Relaxed point defects in BaV8O21 (P-1)

Each is one defect in a periodic cell, named by the atoms that it adds and removes. Nearby atoms may have rearranged, and its site needn't be the most stable one. Unless it was free, the lattice is the bulk crystal's, which may come from another functional.

Ba in place of one O atom (Ba5O83V32, charge +4), loosely relaxed in r2SCAN:
120
Lattice="5.3389 -7.5498 -0.042 8.8774 7.5306 0.0558 0.0222 0.1539 14.8625" pbc="T T T"
O 0.022 -0.002 0.036
O 3.57 -0.015 0.045
O 10.657 -0.029 0.089
O 7.114 -2.785 0.434
O 3.552 -2.945 0.511
O 10.672 -2.905 0.518
O 8.877 4.624 0.562
O 7.12 -5.734 0.68
O 5.357 1.817 0.705
O 8.86 1.757 0.746
O 12.445 1.765 0.794
V 3.562 1.403 1.046
V 5.348 -6.186 1.094
V 5.31 -2.815 1.066
V 8.906 -2.761 1.075
V 10.648 4.684 1.135
V 7.101 4.766 1.099
V 10.672 1.314 1.163
V 7.11 1.552 1.212
O 5.366 -4.272 2.072
O 8.878 -4.208 2.064
O 10.632 3.215 2.144
O 7.126 3.261 2.136
O 1.822 -1.677 2.185
O 5.27 -1.636 2.162
O 8.895 -1.575 2.162
O 7.112 5.909 2.227
O 5.403 -6.826 2.591
O 7.097 0.697 2.587
O 3.588 0.889 2.595
O 10.663 0.674 2.687
O 7.179 -4.965 3.827
O 12.494 2.397 3.848
O 8.911 2.399 3.877
O 5.421 2.564 3.855
V 5.53 -4.618 3.986
V 10.832 2.811 4.024
V 3.745 2.932 4.004
V 7.272 2.924 4.079
Ba 3.542 -1.052 4.293
O 9.028 -3.146 4.645
Ba 8.707 -0.371 4.623
O 5.416 -3.138 4.652
Ba 12.739 -0.399 4.684
O 10.821 4.282 4.709
O 7.311 4.394 4.745
O 5.351 -5.784 5.508
O 3.582 1.756 5.51
O 10.67 1.668 5.578
O 7.121 1.758 5.597
O 10.632 -1.364 6.511
O 9.057 6.196 6.657
O 3.682 -1.414 6.834
O 3.585 -4.381 7.025
O 7.123 -4.393 7.026
O 5.346 3.226 7.038
O 8.917 3.241 6.989
V 5.347 -5.015 7.078
V 3.579 2.57 7.052
V 7.129 2.634 7.124
V 10.671 2.577 7.107
V 10.681 -2.479 7.714
O 8.871 -3.107 7.842
O 7.135 4.508 7.836
V 8.95 5.062 7.806
V 3.615 -2.578 7.943
O 5.383 -3.235 8.043
O 10.698 4.387 7.962
O 5.398 -6.183 8.185
O 3.535 1.424 8.181
O 10.573 1.433 8.231
O 7.219 1.502 8.264
V 7.159 -3.11 8.555
O 10.651 -1.626 9.209
O 7.126 -1.566 9.292
O 8.954 5.913 9.329
O 3.562 -1.654 9.416
O 7.207 -3.992 9.987
O 3.353 -4.225 10.207
Ba 1.837 0.522 10.212
O 8.746 3.342 10.222
O 5.136 3.355 10.222
Ba 8.977 0.614 10.266
V 10.554 -2.733 10.814
V 3.343 -2.792 10.924
V 8.705 4.82 10.876
O 8.906 -2.169 11.016
O 7.049 5.237 11.03
O 5.329 -2.403 11.059
O 10.581 5.245 11.122
V 6.978 -2.299 11.168
O 7.086 -0.724 12.183
O 3.554 -0.569 12.271
O 10.665 -0.467 12.298
O 8.93 7.018 12.324
O 7.132 -5.86 12.697
O 7.175 -3.235 12.681
O 5.407 1.831 12.715
O 8.873 1.82 12.737
O 3.574 -3.102 12.794
O 12.452 1.755 12.792
O 5.347 4.508 12.798
O 8.881 4.476 12.814
V 3.576 -1.257 13.734
V 10.691 -1.247 13.704
V 7.134 -4.664 13.764
V 3.582 -4.605 13.804
V 5.371 2.998 13.787
V 8.906 3 13.824
V 8.914 6.314 13.776
V 7.123 -1.153 13.88
O 5.345 -1.646 14.139
O 8.918 -1.6 14.133
O 1.808 -1.624 14.156
O 7.126 5.96 14.202
O 5.379 -4.472 14.342
O 3.568 3.062 14.376
O 7.138 3.147 14.403
O 10.669 3.055 14.425
O 7.11 0.253 14.739

V in place of one O atom (Ba4O83V33, charge +5, atomic moments summing to 1.9 μB), loosely relaxed in r2SCAN:
120
Lattice="5.3389 -7.5498 -0.042 8.8774 7.5306 0.0558 0.0222 0.1539 14.8625" pbc="T T T"
O 5.34 -7.529 -0.03
O 3.542 -0.015 0.011
O 7.074 -2.76 0.443
O 3.552 -2.924 0.479
O 10.672 -2.655 0.545
O 8.849 4.595 0.536
O 7.143 -5.785 0.689
O 5.288 1.749 0.692
O 12.444 1.805 0.705
O 8.829 1.876 0.729
V 5.303 -6.173 1.133
V 5.268 -2.817 1.087
V 10.646 4.769 1.094
V 8.856 -2.799 1.224
V 3.545 1.297 1.218
V 7.105 1.526 1.232
V 10.645 1.583 1.195
V 7.153 4.798 1.163
O 8.897 -4.351 2.046
O 5.374 -4.301 2.02
O 1.754 -1.582 2.092
O 7.026 3.281 2.089
O 10.646 3.272 2.116
O 5.278 -1.651 2.183
O 7.223 5.932 2.283
O 8.79 -1.693 2.353
O 10.674 0.667 2.511
O 5.255 -6.857 2.584
O 7.128 0.677 2.586
O 3.588 0.591 2.653
O 7.152 -5.034 3.808
O 5.372 2.399 3.819
O 12.465 2.488 3.817
O 8.893 2.646 3.862
V 5.485 -4.65 4.021
V 3.69 2.855 4.095
V 7.217 2.937 4.106
V 10.802 2.98 4.085
O 9.063 -3.254 4.738
O 5.455 -3.168 4.664
Ba 5.415 -0.391 4.713
Ba 12.348 -0.338 4.737
O 7.092 4.41 4.76
O 10.856 4.417 4.775
O 5.277 -5.745 5.541
O 3.6 1.726 5.608
O 7.083 1.8 5.601
O 10.679 1.817 5.579
O 3.684 -1.282 6.634
O 8.826 6.303 6.641
O 7.13 -1.329 6.744
O 10.635 -1.32 6.78
O 3.573 -4.254 6.996
O 7.11 -4.282 6.95
O 8.873 3.326 6.95
V 5.333 -4.899 7.073
V 3.548 2.611 7.113
V 7.127 2.653 7.127
V 10.649 2.692 7.091
O 5.34 3.243 7.06
V 3.58 -2.433 7.747
V 8.882 5.133 7.735
V 7.133 -2.502 7.832
V 10.647 -2.518 7.841
O 10.657 4.549 7.814
O 8.888 -3.132 7.894
O 5.36 -3.037 7.935
O 7.114 4.543 7.906
O 5.337 -6.052 8.192
O 7.238 1.505 8.249
O 10.582 1.571 8.246
O 3.5 1.509 8.283
O 3.48 -1.599 9.307
O 8.95 5.934 9.336
O 7.371 -1.654 9.456
O 10.412 -1.722 9.489
O 5.806 3.351 9.879
O 6.84 -4.161 9.997
O 3.411 -4.184 10.119
Ba 1.734 0.571 10.124
Ba 8.95 0.581 10.201
O 8.972 3.351 10.17
V 3.427 -2.74 10.787
V 6.791 -2.733 10.781
V 5.699 4.678 10.774
V 8.97 4.827 10.805
O 5.218 -2.272 11.057
O 1.759 -2.22 11.116
O 7.233 5.256 11.171
O 3.502 -0.498 12.239
O 7.595 -1.243 12.301
O 4.984 3.759 12.281
O 8.893 7.053 12.3
O 7.354 -3.599 12.423
O 10.281 -1.351 12.37
O 3.559 -3.068 12.729
O 8.928 1.827 12.679
O 12.339 1.789 12.69
O 1.729 1.386 12.84
O 8.894 4.484 12.798
V 8.922 -2.769 12.862
O 5.552 1.223 12.878
V 3.531 -4.564 13.696
V 3.529 -1.199 13.687
V 5.412 2.565 13.716
V 7.066 -4.899 13.765
V 8.91 3.015 13.76
V 8.917 6.371 13.759
V 7.036 -1.143 13.986
V 10.751 -1.114 14.049
O 8.925 -4.339 14.127
O 1.782 -1.606 14.111
O 5.342 -1.603 14.077
O 5.404 -4.468 14.156
O 7.016 3.12 14.175
O 7.121 5.975 14.205
O 8.894 -1.621 14.376
O 10.657 3.137 14.352
O 10.597 0.43 14.626
O 7.191 0.318 14.759

V in place of one O atom (Ba4O83V33, charge +7), loosely relaxed in r2SCAN:
120
Lattice="5.3389 -7.5498 -0.042 8.8774 7.5306 0.0558 0.0222 0.1539 14.8625" pbc="T T T"
O 10.643 -0.123 0.076
O 14.181 -0.025 0.087
O 7.099 -2.875 0.432
O 10.657 -2.974 0.514
O 3.532 -2.881 0.473
O 8.873 4.553 0.615
O 7.091 -5.773 0.737
O 5.329 1.667 0.712
O 8.856 1.792 0.735
O 12.432 1.789 0.711
V 10.657 1.301 0.897
V 5.304 -6.171 1.122
V 8.892 -2.856 1.107
V 5.287 -2.842 1.054
V 7.073 4.699 1.096
V 10.64 4.879 1.101
V 3.514 1.334 1.16
V 7.095 1.467 1.182
O 8.941 -4.353 2.112
O 5.298 -4.286 2.107
O 5.329 -1.632 2.104
O 1.726 -1.432 2.054
O 6.969 3.175 2.11
O 8.89 -1.681 2.17
O 7.076 5.826 2.24
O 10.838 3.491 2.304
O 5.274 -6.79 2.63
O 3.527 0.631 2.611
O 7.17 0.73 2.634
O 10.721 0.889 2.57
V 10.808 2.42 3.645
O 8.894 2.715 3.611
O 7.211 -4.972 3.868
O 5.394 2.169 3.903
V 7.26 2.626 3.942
V 5.561 -4.675 4.001
O 12.442 2.299 3.98
V 3.772 2.831 4.044
Ba 5.207 -0.505 4.533
Ba 12.609 -0.546 4.556
O 5.416 -3.22 4.704
O 9.292 -3.337 4.792
O 10.146 0.947 4.945
O 10.581 3.569 5.248
O 7.065 3.776 5.183
O 7.57 1.357 5.343
O 5.329 -5.763 5.565
O 3.523 1.616 5.551
V 9.315 0.649 6.37
O 9.832 -0.973 6.744
V 7.192 2.58 6.743
O 8.741 6.495 6.739
O 3.883 -1.227 6.768
V 10.684 3.331 6.885
O 7.22 -4.364 7.043
V 5.387 -4.891 7.063
O 3.569 -4.183 7.101
V 3.607 2.385 7.084
O 5.565 2.476 7.121
O 8.741 3.548 7.216
O 10.415 1.604 7.385
O 7.94 1.182 7.582
O 6.737 4.883 7.652
O 10.642 4.864 7.842
V 3.726 -2.331 7.92
V 10.467 -2.169 7.93
V 8.705 5.344 7.858
O 9.129 -3.327 7.96
O 5.477 -3.081 7.98
O 5.357 -5.998 8.218
O 3.388 1.253 8.191
V 7.219 -3.113 8.556
O 7.302 -1.574 9.274
O 3.626 -1.465 9.398
O 10.536 -1.364 9.373
O 8.767 6.082 9.39
O 7.155 -4.011 9.956
O 3.338 -4.056 10.078
O 5.324 3.443 10.15
O 8.704 3.441 10.203
Ba 1.717 0.606 10.295
Ba 8.863 0.72 10.312
V 3.339 -2.672 10.885
V 10.591 -2.736 10.927
V 8.699 4.879 10.945
O 5.348 -2.357 11.011
O 1.675 -2.18 10.975
O 8.906 -2.311 11.058
O 7.045 5.332 11.087
V 6.997 -2.321 11.197
O 7.138 -0.745 12.199
O 3.543 -0.583 12.227
O 10.59 -0.584 12.299
O 8.868 7.041 12.349
O 7.132 -3.261 12.686
O 3.524 -3.093 12.735
O 5.372 1.718 12.733
O 12.482 1.776 12.72
O 7.101 -5.882 12.761
O 8.844 1.816 12.75
O 5.363 4.398 12.818
O 8.885 4.473 12.826
V 3.605 -4.589 13.737
V 10.663 -1.42 13.675
V 3.573 -1.214 13.722
V 7.128 -4.681 13.814
V 5.327 2.859 13.829
V 8.87 3 13.834
V 8.875 6.351 13.803
V 7.118 -1.219 13.887
O 5.353 -1.655 14.113
O 1.762 -1.605 14.128
O 8.917 -1.689 14.158
O 7.105 5.895 14.223
O 5.362 -4.464 14.358
O 3.558 3.025 14.383
O 10.667 2.965 14.443
O 7.104 3.082 14.408
O 3.548 0.151 14.837
O 7.168 0.18 14.781

V in place of one O atom (Ba4O83V33, charge +6, atomic moments summing to 0.9 μB), loosely relaxed in r2SCAN:
120
Lattice="5.3389 -7.5498 -0.042 8.8774 7.5306 0.0558 0.0222 0.1539 14.8625" pbc="T T T"
O 5.328 -7.534 -0.009
O 3.555 -0.011 0.014
O 3.547 -2.918 0.477
O 7.071 -2.739 0.454
O 8.849 4.596 0.54
O 10.676 -2.599 0.585
O 7.145 -5.779 0.691
O 5.305 1.744 0.676
O 12.435 1.811 0.694
O 8.823 1.876 0.705
V 5.308 -6.19 1.133
V 5.263 -2.821 1.095
V 10.651 4.782 1.089
V 3.547 1.289 1.216
V 7.112 1.563 1.241
V 10.665 1.627 1.204
V 7.165 4.812 1.175
V 8.853 -2.796 1.25
O 8.911 -4.358 2.04
O 5.367 -4.308 2.01
O 1.756 -1.578 2.094
O 7.02 3.281 2.085
O 10.639 3.269 2.116
O 5.272 -1.658 2.191
O 7.258 5.933 2.304
O 8.767 -1.698 2.383
O 10.682 0.667 2.485
O 5.257 -6.861 2.587
O 3.588 0.582 2.647
O 7.147 0.687 2.572
O 7.15 -5.036 3.794
O 5.374 2.389 3.814
O 12.452 2.493 3.81
O 8.883 2.652 3.857
V 5.476 -4.66 4.024
V 3.68 2.835 4.107
V 7.201 2.93 4.131
V 10.786 2.975 4.11
O 5.448 -3.181 4.671
Ba 5.428 -0.404 4.73
O 9.051 -3.279 4.758
Ba 12.344 -0.342 4.769
O 7.074 4.401 4.785
O 10.842 4.408 4.804
O 5.275 -5.752 5.535
O 3.601 1.708 5.607
O 7.088 1.79 5.609
O 10.675 1.809 5.586
O 3.669 -1.282 6.621
O 8.843 6.296 6.631
O 7.15 -1.333 6.75
O 10.61 -1.319 6.781
O 7.11 -4.289 6.951
O 3.573 -4.247 6.982
O 8.874 3.319 6.958
V 5.33 -4.896 7.066
V 3.548 2.603 7.111
V 7.127 2.649 7.135
V 10.653 2.694 7.098
O 5.339 3.236 7.057
V 3.58 -2.431 7.735
V 8.885 5.128 7.726
V 7.137 -2.51 7.831
V 10.643 -2.526 7.829
O 10.658 4.549 7.824
O 8.888 -3.146 7.904
O 5.36 -3.029 7.923
O 7.111 4.55 7.895
O 5.319 -6.046 8.185
O 3.505 1.503 8.283
O 7.236 1.501 8.253
O 10.602 1.575 8.254
O 3.483 -1.585 9.298
O 8.941 5.941 9.327
O 10.414 -1.752 9.495
O 7.372 -1.665 9.466
O 5.857 3.319 9.883
O 6.806 -4.165 9.993
O 3.405 -4.161 10.108
Ba 1.72 0.578 10.095
Ba 8.96 0.586 10.181
O 8.989 3.362 10.158
V 3.423 -2.713 10.764
V 6.779 -2.738 10.775
V 5.72 4.651 10.757
V 8.976 4.841 10.784
O 5.215 -2.267 11.074
O 1.756 -2.197 11.122
O 7.237 5.246 11.186
O 3.504 -0.478 12.238
O 7.612 -1.273 12.328
O 4.965 3.746 12.262
O 8.87 7.075 12.304
O 7.383 -3.624 12.407
O 10.266 -1.384 12.407
O 3.55 -3.038 12.734
O 12.332 1.817 12.672
O 8.938 1.852 12.656
O 8.901 4.515 12.805
V 8.926 -2.812 12.888
O 5.58 1.208 12.859
O 1.713 1.364 12.853
V 3.53 -4.545 13.685
V 3.528 -1.2 13.671
V 5.426 2.543 13.701
V 8.914 3.028 13.747
V 8.91 6.361 13.74
V 7.056 -4.915 13.766
V 7.03 -1.137 14.001
O 5.405 -4.459 14.141
O 8.934 -4.348 14.122
O 1.777 -1.576 14.117
O 5.341 -1.598 14.061
V 10.751 -1.096 14.073
O 7.014 3.133 14.146
O 7.121 5.985 14.209
O 10.656 3.155 14.349
O 8.896 -1.662 14.376
O 10.595 0.452 14.6
O 7.193 0.32 14.753

V in place of one Ba atom (Ba3O84V33, charge +3), loosely relaxed in r2SCAN:
120
Lattice="5.3389 -7.5498 -0.042 8.8774 7.5306 0.0558 0.0222 0.1539 14.8625" pbc="T T T"
O 10.677 -0.11 0.016
O 3.56 -2.89 0.428
O 10.672 -3.019 0.492
O 7.118 -2.937 0.457
O 8.872 4.478 0.529
O 7.134 -5.849 0.713
O 5.325 1.672 0.719
O 8.886 1.675 0.738
O 12.446 1.702 0.728
V 5.332 -6.305 1.045
V 5.355 -2.883 1.047
V 8.91 -2.837 1.022
V 7.136 1.328 1.128
V 10.692 1.252 1.124
V 7.103 4.608 1.089
V 10.623 4.631 1.122
V 3.554 1.47 1.217
O 5.349 -4.329 2.07
O 8.893 -4.342 2.081
O 1.729 -1.717 2.124
O 5.347 -1.694 2.128
O 8.917 -1.675 2.102
O 7.088 3.122 2.121
O 10.706 3.16 2.127
O 7.128 5.777 2.187
O 5.325 -6.911 2.551
O 3.587 0.644 2.602
O 7.103 0.576 2.556
O 10.744 0.611 2.612
O 7.18 -5.05 3.861
V 5.506 -4.677 3.944
O 5.359 2.349 3.866
O 12.546 2.315 3.882
O 8.956 2.479 3.908
V 7.292 2.828 4.045
V 10.868 2.828 4.03
V 3.727 2.911 4.024
O 5.41 -3.217 4.646
Ba 12.483 -0.473 4.605
Ba 5.34 -0.434 4.612
O 9.134 -3.205 4.692
O 7.195 4.308 4.692
O 10.927 4.271 4.713
O 5.375 -5.767 5.62
O 7.065 1.729 5.598
O 10.754 1.707 5.613
O 3.578 1.793 5.652
O 3.663 -1.269 6.737
O 10.858 -1.344 6.66
O 7.062 -1.197 6.657
O 8.831 6.208 6.694
O 7.14 -4.208 6.896
V 5.386 -4.868 7.048
O 8.914 3.208 6.965
O 3.641 -4.358 7.089
V 7.166 2.561 7.125
V 10.667 2.585 7.103
V 3.584 2.708 7.074
O 5.328 3.15 7.14
O 8.915 -3.015 7.726
V 7.142 -2.375 7.746
O 5.389 -3.067 7.83
V 3.583 -2.471 7.806
V 10.75 -2.478 7.795
O 10.707 4.441 7.849
V 8.911 5.043 7.805
O 7.142 4.379 7.93
O 7.233 1.418 8.252
O 10.603 1.494 8.287
O 5.643 -5.972 8.358
O 3.303 1.565 8.351
O 7.161 -1.665 9.332
O 10.646 -1.656 9.311
O 8.935 5.823 9.347
V 7.168 -5.893 9.355
O 3.622 -1.773 9.397
O 7.173 -4.339 10.199
O 5.17 3.269 10.163
O 8.782 3.261 10.25
Ba 8.902 0.481 10.256
O 1.836 0.441 10.389
V 10.545 -2.856 10.843
V 7.011 -2.725 10.95
V 8.7 4.755 10.867
O 5.33 -2.612 10.95
O 8.857 -2.377 11.013
O 7.044 5.101 11.037
O 10.683 5.072 11.083
V 3.418 -2.151 11.195
O 7.072 -0.841 12.134
O 3.554 -0.723 12.227
O 10.643 -0.618 12.247
O 8.881 6.826 12.266
O 3.614 -3.262 12.629
O 7.148 -3.239 12.742
O 5.36 1.701 12.726
O 8.884 1.702 12.721
O 1.802 1.63 12.8
O 12.482 1.61 12.75
O 5.345 4.375 12.786
O 8.906 4.356 12.791
V 3.598 -4.714 13.721
V 7.123 -1.296 13.739
V 10.697 -1.325 13.699
V 8.897 6.183 13.733
V 7.142 -4.707 13.774
V 5.351 2.874 13.793
V 8.918 2.886 13.807
V 3.573 -1.255 13.926
O 1.799 -1.718 14.127
O 5.35 -1.738 14.112
O 8.921 -1.701 14.113
O 7.128 5.826 14.173
O 5.358 -4.554 14.347
O 3.578 3.01 14.387
O 7.133 3.003 14.387
O 10.695 2.971 14.352
O 7.122 0.123 14.708
O 3.581 0.138 14.807
O 8.91 7.584 14.914
